Relaxed structures from a DFT study of interstitial O near the interface of amorphous Al2O3 on amorphous InGa3Zn2O8

They can include metastable forms and reference structures, such as a clean host or a free molecule. Learned potentials proposed many of the starting structures, and made any amorphous part.

A periodic cell (Al52Ga30In10O159Zn20, charge +1, net moment 1 μB), relaxed in HSE06:
271
Lattice="11 0 0 0 11 0 0 0 25.3497" pbc="T T T"
Ga 8.257 3.899 0.061
O 7.809 9.38 0.209
O 0.227 9.825 0.221
In 2.648 3.963 0.26
Zn 7.189 0.242 0.544
Zn 3.558 0.683 0.647
O 5.602 7.203 0.697
Ga 9.521 8.987 0.947
Ga 5.566 5.293 0.953
Ga 3.371 7.346 0.993
O 3.695 5.479 1.114
O 5.769 3.195 1.163
O 8.848 5.216 1.243
O 1.449 7.644 1.169
In 10.892 6.094 1.29
O 9.1 2.753 1.501
O 0.335 0.811 1.741
O 8.82 1.499 1.668
O 2.747 2.406 1.71
O 3.245 10.159 1.739
Zn 0.617 2.684 1.774
Zn 1.377 9.764 1.865
O 6.301 0.41 2.259
O 9.825 7.619 2.326
O 9.051 10.193 2.313
Ga 6.171 2.19 2.63
O 0.288 4.365 2.613
O 3.89 7.837 2.736
O 5.983 5.553 2.786
Zn 8.191 6.319 2.83
O 7.227 7.982 3.099
Ga 10.218 0.305 3.189
Ga 5.575 7.344 3.324
Zn 9.226 3.736 3.355
Ga 3.83 9.886 3.446
Ga 2.921 2.059 3.534
In 7.299 9.99 3.494
O 0.398 9.777 3.613
O 4.725 2.588 3.84
O 7.507 2.641 3.781
Zn 4.788 4.644 3.947
O 0.942 6.701 3.893
Ga 10.671 8.037 3.941
O 2.893 0.381 4.146
Ga 1.228 4.825 4.166
O 10.084 1.896 4.255
Zn 2.778 7.152 4.309
O 8.774 5.286 4.371
O 5.411 9.707 4.352
O 1.812 2.982 4.614
O 3.089 5.231 4.663
O 8.678 10.776 4.915
O 2.949 8.935 5.008
Ga 8.302 1.621 5.125
O 5.095 7.211 5.141
Zn 1.59 10.345 5.109
Ga 5.424 2.502 5.607
O 5.912 4.277 5.635
O 10.022 8.044 5.632
O 6.612 1.173 5.941
O 0.522 4.686 5.906
Zn 10.707 2.88 5.966
Ga 4.591 8.851 5.962
In 7.827 4.994 6.219
Zn 4.81 5.888 6.45
O 8.745 2.864 6.492
In 2.423 3.89 6.596
Zn 10.737 6.37 6.614
In 9.175 9.65 6.689
O 0.573 10.317 6.697
O 4.02 2.459 6.771
O 4.541 10.46 6.953
O 7.134 9.241 7.183
Ga 6.313 10.866 7.265
O 0.977 2.458 7.495
O 9.195 5.732 7.496
O 1.344 7.088 7.478
O 6.328 6.039 7.66
Zn 1.518 0.58 7.819
O 3.635 5.114 7.759
O 4.243 8.072 7.772
Ga 0.868 8.774 7.788
O 8.939 0.303 8.084
Ga 4.475 1.948 8.479
In 8.081 2.228 8.495
O 10.13 8.877 8.484
O 6.166 1.189 8.606
Zn 2.895 6.731 8.718
Ga 3.894 9.821 8.654
In 6.213 7.869 8.758
O 3.204 0.752 8.921
O 2.06 9.587 8.876
Ga 5.488 4.866 8.974
O 7.148 4.004 9.067
Ga 0.398 2.746 9.273
Zn 8.805 5.134 9.262
O 9.671 3.225 9.537
O 5.501 9.722 9.617
O 0.293 0.886 9.745
O 4.527 3.326 9.672
O 1.642 3.979 9.842
Ga 9.632 10.947 9.796
Ga 9.509 7.934 9.927
O 4.874 6.33 9.968
O 7.789 7.351 9.976
Zn 1.972 0.082 10.404
O 10.066 6.259 10.386
Zn 6.327 0.243 10.545
O 8.232 1.014 10.554
O 2.106 6.957 10.625
Ga 3.111 3.376 10.843
O 9.815 9.492 11.002
In 0.757 5.439 11.171
O 3.007 9.807 11.35
O 2.47 1.792 11.55
In 9.149 2.59 11.678
Zn 7.875 6.328 11.751
Ga 4.474 6.382 11.775
Ga 2.219 8.295 11.922
O 5.354 1.026 12.048
O 10.991 3.554 11.977
O 3.578 4.695 12.05
O 8.23 4.461 12.152
O 6.109 6.91 12.422
Zn 3.728 0.143 12.551
O 10.328 1.113 12.844
Ga 1.114 1.567 12.842
Ga 9.878 9.106 12.856
O 3.519 7.471 12.986
O 8.522 7.853 12.97
O 0.654 8.332 13.012
O 0.632 5.653 13.285
Ga 6.207 1.865 13.405
O 2.012 0.089 13.526
O 8.049 2.114 13.614
Ga 6.764 8.246 13.551
O 6.013 3.673 13.674
Al 0.07 4.061 13.694
Al 7.838 4.093 13.835
Zn 4.142 4.155 13.781
O 6.572 10.037 13.782
O 1.304 2.874 14.085
Al 0.723 7.057 14.288
O 9.737 10.033 14.437
Ga 9.466 0.95 14.589
O 9.564 4.032 14.603
O 7.524 5.606 14.8
Al 3.766 7.5 14.831
O 4.238 5.713 15.033
O 5.535 1.364 15.107
O 5.799 7.618 15.098
O 3.398 9.303 15.091
Al 2.042 10.482 15.157
O 2.119 6.783 15.268
O 10.356 7.286 15.338
Al 6.498 10.847 15.314
O 3.329 3.437 15.504
Al 5.909 5.796 15.632
Al 8.795 6.5 15.743
O 8.089 0.381 15.903
O 10.569 1.909 15.897
Al 1.481 2.522 15.856
Al 2.594 5.13 15.897
Al 9.986 9.001 15.943
O 2.322 0.97 16.048
O 0.714 9.662 16.039
O 0.898 4.285 16.138
O 8.302 8.225 16.087
Al 4.831 2.702 16.163
Al 9.88 3.571 16.396
O 5.868 4.128 16.481
O 5.775 9.812 16.517
Al 6.629 8.222 16.731
Al 4.11 9.368 16.73
O 8.168 2.875 16.95
O 9.051 5.184 16.936
O 4.114 7.659 17.014
O 6.756 6.38 17.175
Al 7.389 4.42 17.357
Al 8.058 1.215 17.468
O 2.721 5.319 17.638
O 2.954 10.207 17.636
O 4.396 1.945 17.653
O 1.631 2.53 17.819
Al 1.205 9.628 17.77
Al 2.769 1.032 17.916
O 10.269 9.11 18.093
O 10.392 3.463 18.216
Al 1.25 4.354 18.211
Al 2.956 6.993 18.158
O 1.492 7.968 18.236
O 6.629 0.621 18.322
O 9.447 0.81 18.484
O 0.201 5.748 18.549
O 6.93 8.546 18.457
O 0.97 0.199 18.603
Al 0.012 1.805 18.552
Al 9.565 5.065 18.941
Al 7.34 6.847 18.923
Al 10.841 7.439 18.937
O 7.595 4.785 19.081
O 9.082 6.867 19.095
Al 5.227 1.546 19.192
Al 9.537 10.236 19.328
Al 6.467 10.073 19.368
O 3.511 0.925 19.659
O 4.82 9.361 19.659
O 3.545 6.825 19.797
O 1.917 4.274 20.041
O 6.04 2.922 20.099
O 6.05 6.457 20.085
O 8.043 10.059 20.22
O 0.529 1.878 20.278
Al 1.034 0.135 20.484
Al 6.232 4.71 20.475
O 5.837 0.471 20.621
Al 4.986 7.838 20.645
O 2.167 9.746 20.592
O 9.905 4.685 20.664
O 0.285 7.482 20.658
Al 3.838 10.455 20.661
Al 3.003 5.489 20.787
O 10.502 10.291 20.771
Al 1.354 3.063 21.208
O 4.439 4.587 21.345
Al 6.672 1.844 21.423
Al 0.141 5.828 21.517
Al 1.804 8.139 21.521
O 6.314 8.582 21.65
O 8.329 2.351 21.947
O 1.892 6.245 21.932
O 3.654 8.246 21.881
Al 7.683 9.561 21.88
O 7.25 4.881 22.003
Al 8.954 4.257 22.114
O 2.729 2.419 22.202
O 1.052 0.347 22.294
O 0.527 3.981 22.438
Al 4.204 3.321 22.542
O 3.978 10.952 22.471
Al 10.68 10.125 22.579
O 9.836 6.033 22.719
O 9.157 9.032 22.716
O 5.684 2.396 22.797
O 7.2 0.077 22.88
Al 2.522 0.81 23.017
O 0.852 8.764 23.037
Al 8.503 1.353 23.422
Al 6.591 5.802 23.372
O 5.025 6.424 23.401
Al 9.296 7.451 23.525
Al 4.243 7.945 23.479
Al 5.451 10.816 23.462
O 9.982 0.454 23.852
O 9.319 3.796 23.896
O 7.623 7.099 24.021
Al 0.073 3.884 24.096
O 5.411 9.175 24.145
O 4.105 3.424 24.318
O 2.919 8.025 24.643
O 2.135 0.573 24.689
Al 5.758 2.623 24.706
O 7.556 2.036 24.79
O 6.604 4.608 24.754
Al 1.068 8.33 24.784
O 5.241 0.839 24.93
O 10.265 7.614 25.009
Al 6.615 8.199 25.021
O 0.473 2.507 25.107
O 0.932 5.047 25.116
Al 0.373 0.671 25.174

A periodic cell (Al52Ga30In10O159Zn20, charge +1, net moment 1 μB), relaxed in HSE06:
271
Lattice="11 0 0 0 11 0 0 0 25.3497" pbc="T T T"
Ga 8.197 3.812 0.088
O 7.809 9.382 0.248
O 0.17 9.848 0.248
In 2.61 3.95 0.265
Zn 7.225 0.256 0.507
Zn 3.508 0.695 0.642
O 9.369 1.195 0.675
O 5.556 7.23 0.69
Ga 5.545 5.309 0.938
Ga 3.385 7.362 0.981
Ga 9.52 9.018 0.98
O 5.786 3.218 1.143
O 3.672 5.482 1.107
O 9.318 2.376 1.224
O 1.451 7.685 1.179
In 10.934 6.114 1.344
O 8.837 4.951 1.428
O 2.811 2.409 1.702
O 3.292 10.144 1.729
Zn 0.579 2.659 1.815
O 0.556 0.769 1.899
Zn 1.413 9.779 1.864
O 6.385 0.447 2.224
O 9.799 7.615 2.342
O 9.099 10.317 2.318
Ga 6.219 2.216 2.599
O 0.262 4.343 2.641
O 3.884 7.831 2.744
O 5.991 5.582 2.77
Zn 8.157 6.35 2.886
O 7.223 8.03 3.02
Zn 9.168 3.86 3.203
Ga 10.36 0.252 3.276
Ga 5.582 7.378 3.315
Ga 3.851 9.876 3.439
Ga 2.956 2.037 3.51
In 7.333 10.027 3.482
O 7.667 2.615 3.639
O 0.447 9.698 3.653
O 4.779 2.584 3.821
O 0.948 6.658 3.833
Zn 4.808 4.651 3.933
Ga 10.681 7.989 3.968
O 2.934 0.369 4.161
Ga 1.254 4.793 4.173
O 10.163 1.825 4.299
Zn 2.772 7.146 4.293
O 5.442 9.7 4.327
O 8.772 5.331 4.402
O 1.877 2.982 4.606
O 3.117 5.245 4.668
O 8.694 10.75 4.942
O 2.987 8.91 5.016
Ga 8.364 1.625 5.079
O 5.173 7.213 5.142
Zn 1.647 10.325 5.138
Ga 5.428 2.498 5.603
O 5.945 4.263 5.609
O 10.045 8.008 5.658
O 6.641 1.178 5.862
O 0.551 4.671 5.911
Zn 10.723 2.87 5.967
Ga 4.633 8.837 5.955
In 7.844 4.999 6.242
Zn 4.832 5.881 6.429
O 8.757 2.859 6.474
In 2.445 3.876 6.607
Zn 10.762 6.343 6.654
In 9.204 9.637 6.702
O 0.596 10.295 6.702
O 4.039 2.449 6.773
O 4.572 10.456 6.931
O 7.154 9.245 7.178
Ga 6.345 10.879 7.204
O 0.995 2.449 7.502
O 9.226 5.699 7.526
O 1.38 7.068 7.486
O 6.346 6.037 7.653
Zn 1.52 0.568 7.834
O 3.673 5.103 7.752
O 4.271 8.071 7.766
Ga 0.896 8.753 7.799
O 8.976 0.298 8.093
Ga 4.501 1.939 8.481
In 8.105 2.224 8.481
O 10.156 8.846 8.484
O 6.196 1.183 8.562
Ga 3.923 9.824 8.639
Zn 2.935 6.723 8.728
In 6.232 7.873 8.753
O 3.23 0.742 8.916
O 2.089 9.581 8.874
Ga 5.497 4.861 8.964
O 7.157 3.995 9.055
Ga 0.413 2.742 9.281
Zn 8.813 5.124 9.292
O 9.683 3.213 9.543
O 5.512 9.717 9.626
O 4.543 3.315 9.674
O 0.314 0.88 9.751
O 1.656 3.978 9.843
Ga 9.644 10.955 9.814
Ga 9.523 7.927 9.934
O 4.874 6.324 9.96
O 7.801 7.342 9.972
Zn 2.001 0.079 10.407
O 10.078 6.256 10.406
Zn 6.341 0.233 10.543
O 8.235 1.014 10.556
O 2.123 6.953 10.634
Ga 3.124 3.369 10.844
O 9.819 9.49 11.004
In 0.773 5.436 11.181
O 3.017 9.801 11.362
O 2.474 1.789 11.55
In 9.15 2.592 11.684
Zn 7.872 6.334 11.757
Ga 4.467 6.384 11.77
Ga 2.22 8.294 11.932
O 5.357 1.026 12.04
O 10.993 3.556 11.983
O 3.579 4.693 12.049
O 8.224 4.463 12.147
O 6.103 6.919 12.413
Zn 3.738 0.135 12.563
O 10.326 1.11 12.844
Ga 1.114 1.564 12.84
Ga 9.876 9.107 12.863
O 3.517 7.465 12.994
O 8.514 7.86 12.971
O 0.65 8.331 13.016
O 0.638 5.652 13.293
Ga 6.202 1.869 13.401
O 2.014 0.088 13.527
O 8.045 2.116 13.612
Ga 6.753 8.249 13.551
O 6.007 3.677 13.671
Al 0.07 4.062 13.703
Al 7.832 4.098 13.834
Zn 4.136 4.16 13.786
O 6.557 10.04 13.779
O 1.301 2.869 14.086
Al 0.719 7.058 14.296
O 9.73 10.035 14.442
Ga 9.46 0.952 14.591
O 9.556 4.036 14.601
O 7.515 5.61 14.798
Al 3.76 7.499 14.837
O 4.229 5.713 15.04
O 5.523 1.368 15.103
O 5.79 7.619 15.098
O 3.393 9.303 15.092
Al 2.037 10.483 15.158
O 2.112 6.787 15.278
O 10.347 7.287 15.339
Al 6.485 10.851 15.312
O 3.319 3.44 15.508
Al 5.901 5.798 15.635
Al 8.786 6.502 15.743
O 8.076 0.386 15.9
O 10.559 1.913 15.899
Al 1.472 2.525 15.858
Al 2.582 5.131 15.903
O 2.312 0.972 16.049
Al 9.979 9.002 15.951
O 0.71 9.659 16.036
O 0.884 4.288 16.128
O 8.293 8.227 16.086
Al 4.82 2.704 16.165
Al 9.87 3.577 16.397
O 5.86 4.129 16.483
O 5.767 9.814 16.515
Al 6.622 8.227 16.733
Al 4.103 9.368 16.732
O 9.039 5.187 16.936
O 8.158 2.878 16.951
O 4.103 7.66 17.018
O 6.745 6.385 17.177
Al 7.379 4.421 17.362
Al 8.044 1.218 17.466
O 2.705 5.318 17.646
O 2.945 10.207 17.636
O 4.381 1.944 17.653
O 1.619 2.537 17.817
Al 1.197 9.627 17.768
Al 2.754 1.032 17.916
O 10.255 9.112 18.081
O 10.379 3.468 18.219
Al 1.236 4.354 18.225
Al 2.943 6.995 18.162
O 1.476 7.966 18.234
O 6.615 0.624 18.321
O 9.433 0.809 18.478
Al 10.997 1.807 18.547
O 6.922 8.554 18.458
O 0.962 0.206 18.588
O 0.186 5.749 18.553
Al 7.329 6.854 18.924
Al 10.829 7.44 18.941
Al 9.55 5.068 18.952
O 7.585 4.792 19.085
O 9.07 6.873 19.097
Al 5.209 1.548 19.193
Al 9.517 10.234 19.321
Al 6.455 10.081 19.375
O 3.493 0.922 19.661
O 4.811 9.366 19.666
O 3.526 6.83 19.803
O 6.016 2.938 20.09
O 1.892 4.273 20.056
O 6.035 6.465 20.083
O 8.03 10.063 20.227
O 0.511 1.88 20.272
Al 1.029 0.134 20.464
Al 6.217 4.721 20.482
O 5.831 0.484 20.622
O 2.148 9.727 20.564
O 9.887 4.694 20.677
O 0.266 7.48 20.665
Al 4.973 7.842 20.651
O 10.497 10.284 20.749
Al 3.81 10.447 20.664
Al 2.98 5.494 20.791
Al 1.321 3.06 21.224
O 4.419 4.597 21.345
Al 6.645 1.869 21.415
Al 0.121 5.833 21.532
Al 1.785 8.142 21.524
O 6.303 8.582 21.656
O 8.299 2.376 21.942
O 1.874 6.248 21.943
O 3.638 8.259 21.882
Al 7.671 9.562 21.889
O 7.237 4.896 22.012
Al 8.943 4.267 22.137
O 2.697 2.426 22.225
O 1.065 0.335 22.255
Al 4.17 3.335 22.54
O 0.494 3.982 22.458
O 3.954 10.955 22.468
Al 10.672 10.143 22.558
O 9.816 6.032 22.742
O 9.149 9.033 22.718
O 5.642 2.4 22.784
O 7.184 0.078 22.895
Al 2.495 0.805 23.034
O 0.829 8.771 23.043
Al 8.486 1.361 23.397
Al 6.589 5.83 23.379
O 5.02 6.445 23.394
Al 9.294 7.464 23.545
Al 4.234 7.963 23.479
Al 5.426 10.831 23.459
O 9.991 0.476 23.742
O 9.306 3.78 23.936
O 7.618 7.123 24.047
Al 0.06 3.891 24.126
O 5.404 9.192 24.148
O 4.086 3.459 24.316
O 2.903 8.037 24.638
O 2.077 0.516 24.695
O 7.477 2.073 24.743
Al 5.697 2.619 24.692
O 6.614 4.666 24.772
Al 1.051 8.355 24.792
O 5.192 0.85 24.923
O 10.256 7.607 25.041
Al 6.601 8.222 25.035
O 0.585 2.531 25.12
O 0.899 5.076 25.143
Al 0.305 0.693 25.231

A periodic cell (Al52Ga30In10O159Zn20), relaxed in HSE06:
271
Lattice="11 0 0 0 11 0 0 0 25.3497" pbc="T T T"
Al 0.528 1.078 0.096
Ga 8.41 4.068 0.191
O 7.847 9.405 0.243
In 2.533 3.935 0.351
O 0.089 10.333 0.479
O 5.633 7.14 0.636
Zn 7.446 0.347 0.738
Zn 3.628 0.756 0.707
Ga 9.607 9.281 0.902
Ga 5.553 5.193 0.965
Ga 3.556 7.312 0.958
O 3.7 5.436 1.14
O 1.605 7.783 1.1
O 5.777 3.193 1.177
O 9.036 5.599 1.154
In 0.013 6.399 1.428
O 8.887 2.985 1.595
O 3.057 2.387 1.677
Zn 10.796 3.218 1.699
Zn 1.452 9.671 1.653
O 3.274 10.191 1.745
O 0.422 1.419 1.891
O 6.165 0.388 2.215
O 8.908 10.727 2.185
O 0.833 4.67 2.333
O 9.844 7.986 2.355
Ga 5.948 2.137 2.632
O 3.968 7.845 2.716
O 5.982 5.543 2.796
Zn 8.327 6.535 2.769
Ga 10.312 0.546 3.075
O 7.215 8.078 3.075
Zn 8.509 3.767 3.285
Ga 2.75 2.103 3.429
Ga 5.617 7.321 3.361
O 0.375 9.998 3.549
Ga 3.835 9.999 3.457
In 7.26 10.085 3.484
O 0.878 6.87 3.825
O 7.212 2.473 3.941
O 4.594 2.634 3.877
Zn 4.713 4.652 3.909
Ga 10.691 8.285 3.982
Ga 1.256 4.936 4.103
O 2.877 0.469 4.166
Zn 2.756 7.245 4.197
O 9.946 1.901 4.328
O 8.629 5.33 4.306
O 5.391 9.815 4.405
O 1.734 3.07 4.574
O 3.066 5.348 4.672
O 2.929 8.992 4.971
O 8.523 10.723 5.019
Zn 1.574 10.436 5.087
Ga 8.259 1.574 5.225
O 5.147 7.275 5.171
Ga 5.417 2.527 5.574
O 5.846 4.33 5.628
O 10.024 8.131 5.655
O 0.477 4.795 5.816
Zn 10.634 3.006 5.863
Ga 4.565 8.896 5.955
O 6.588 1.247 6.15
In 7.743 5.047 6.218
Zn 4.737 5.931 6.435
O 8.687 2.942 6.504
In 2.383 3.919 6.541
Zn 10.692 6.422 6.592
In 9.059 9.638 6.734
O 0.604 10.368 6.709
O 3.993 2.5 6.762
O 4.488 10.477 6.995
O 7.053 9.23 7.279
Ga 6.256 10.87 7.363
O 0.903 2.549 7.451
O 9.127 5.812 7.468
O 1.255 7.136 7.51
O 3.558 5.147 7.747
O 6.256 6.049 7.672
Zn 1.491 0.69 7.76
O 4.181 8.076 7.767
Ga 0.825 8.839 7.799
O 8.853 0.331 8.083
Ga 4.41 1.956 8.461
In 8 2.253 8.482
O 10.08 8.96 8.524
O 6.086 1.187 8.719
Zn 2.815 6.758 8.708
Ga 3.83 9.804 8.668
In 6.14 7.859 8.798
O 3.111 0.775 8.895
Ga 5.416 4.871 8.963
O 2.023 9.531 8.96
O 7.089 4.027 9.079
Ga 0.332 2.774 9.239
Zn 8.752 5.158 9.226
O 9.609 3.248 9.532
O 0.242 0.908 9.711
O 4.457 3.338 9.659
O 5.423 9.712 9.657
Ga 9.593 10.945 9.776
O 1.587 3.977 9.855
Ga 9.469 7.951 9.944
O 4.839 6.332 9.987
O 7.752 7.351 9.991
Zn 1.908 0.068 10.381
O 10.034 6.267 10.364
Zn 6.278 0.245 10.569
O 8.205 1.001 10.573
O 2.081 6.937 10.649
Ga 3.057 3.37 10.847
O 9.784 9.498 11.027
In 0.707 5.437 11.174
O 2.951 9.821 11.378
O 2.439 1.776 11.558
In 9.124 2.57 11.675
Zn 7.849 6.303 11.753
Ga 4.446 6.365 11.791
Ga 2.2 8.287 11.929
O 10.956 3.54 11.983
O 5.33 1.012 12.091
O 3.562 4.671 12.064
O 8.213 4.441 12.174
O 6.089 6.885 12.442
Zn 3.69 0.15 12.556
O 10.314 1.096 12.863
Ga 1.096 1.548 12.859
Ga 9.861 9.09 12.873
O 3.501 7.459 13.002
O 8.514 7.822 12.983
O 0.636 8.313 13.025
O 0.607 5.633 13.291
Ga 6.201 1.831 13.442
O 1.998 0.083 13.56
O 8.042 2.089 13.639
Ga 6.76 8.215 13.572
O 6.006 3.64 13.708
Al 0.045 4.04 13.694
Zn 4.138 4.125 13.787
O 6.583 10.008 13.81
Al 7.832 4.062 13.857
O 1.291 2.867 14.097
Al 0.719 7.036 14.293
O 9.729 10.005 14.461
Ga 9.461 0.924 14.608
O 9.557 4.01 14.626
O 7.521 5.572 14.821
Al 3.764 7.473 14.852
O 4.237 5.681 15.042
O 5.537 1.327 15.144
O 5.806 7.582 15.12
O 3.413 9.28 15.105
Al 2.057 10.459 15.18
O 2.113 6.744 15.272
Al 6.505 10.812 15.345
O 10.363 7.254 15.357
O 3.326 3.406 15.515
Al 5.907 5.76 15.651
Al 8.805 6.459 15.753
O 8.094 0.351 15.932
O 10.57 1.885 15.905
Al 1.461 2.488 15.868
Al 2.588 5.091 15.899
Al 9.991 8.969 15.969
O 0.723 9.632 16.039
O 2.324 0.952 16.064
O 8.308 8.182 16.098
Al 4.826 2.672 16.184
O 0.886 4.248 16.176
Al 9.885 3.543 16.426
O 5.868 4.094 16.506
O 5.792 9.767 16.545
Al 6.649 8.18 16.755
Al 4.125 9.333 16.752
O 8.175 2.84 16.966
O 9.061 5.152 16.953
O 4.102 7.618 16.996
O 6.761 6.336 17.198
Al 7.4 4.386 17.372
Al 8.062 1.183 17.5
O 2.717 5.281 17.638
O 2.947 10.175 17.624
O 4.393 1.911 17.673
O 1.621 2.493 17.84
Al 1.209 9.595 17.769
Al 2.764 0.996 17.933
Al 2.946 6.957 18.139
O 10.265 9.072 18.062
Al 1.254 4.31 18.226
O 1.481 7.924 18.214
O 10.383 3.424 18.275
O 6.637 0.576 18.351
O 9.472 0.789 18.494
O 6.963 8.491 18.483
O 0.984 0.166 18.612
Al 0.029 1.773 18.606
O 0.2 5.69 18.6
Al 7.356 6.789 18.946
Al 10.85 7.393 18.946
Al 9.561 5.019 19.011
O 7.625 4.721 19.1
O 9.095 6.828 19.126
Al 5.224 1.491 19.205
Al 9.575 10.208 19.316
Al 6.479 10.002 19.405
O 4.808 9.309 19.583
O 3.486 0.882 19.672
O 3.556 6.785 19.763
O 1.943 4.214 20.025
O 6.091 2.818 20.13
O 6.049 6.364 20.067
O 8.085 10.106 20.214
O 0.559 1.823 20.339
Al 1.111 0.075 20.495
Al 6.237 4.624 20.51
O 5.755 0.374 20.623
O 0.348 7.416 20.646
Al 5.023 7.787 20.572
O 2.233 9.674 20.568
Al 3.065 5.414 20.738
O 10.601 10.164 20.709
Al 3.902 10.413 20.683
O 9.844 4.711 20.781
Al 1.403 3.032 21.244
O 4.464 4.492 21.309
Al 6.63 1.702 21.483
Al 0.228 5.786 21.523
Al 1.928 8.053 21.461
O 6.387 8.561 21.482
O 3.764 8.208 21.838
Al 7.732 9.522 21.85
O 2.01 6.206 21.892
O 8.325 2.239 21.972
O 7.298 4.799 22.006
Al 8.889 3.978 22.098
O 2.76 2.383 22.226
O 1.103 0.193 22.325
O 0.612 4.049 22.404
Al 10.818 9.879 22.489
O 3.968 10.897 22.519
Al 4.213 3.328 22.623
O 9.212 8.892 22.598
O 7.134 0.047 22.799
O 5.704 2.399 22.827
O 10.276 6.114 22.994
O 0.99 8.566 23.013
Al 2.524 0.796 23.069
O 5.184 6.327 23.246
Al 6.736 5.724 23.414
Al 4.4 7.826 23.402
Al 8.461 1.26 23.465
Al 5.438 10.766 23.525
Al 9.409 7.468 23.625
O 9.751 10.989 23.599
O 9.309 3.969 23.893
Al 0.045 4.534 23.984
O 7.729 7.073 24.036
O 10.241 1.279 24.117
O 5.512 9.087 24.092
O 4.133 3.498 24.377
O 3.091 7.752 24.549
Al 1.262 7.608 24.56
Al 5.773 2.571 24.748
O 2.146 0.863 24.755
O 7.552 1.877 24.837
O 6.725 4.598 24.834
O 5.183 0.832 24.902
O 1.04 5.741 24.898
O 10.369 7.886 25.049
Al 6.71 8.177 25.053
O 0.627 3.166 25.165
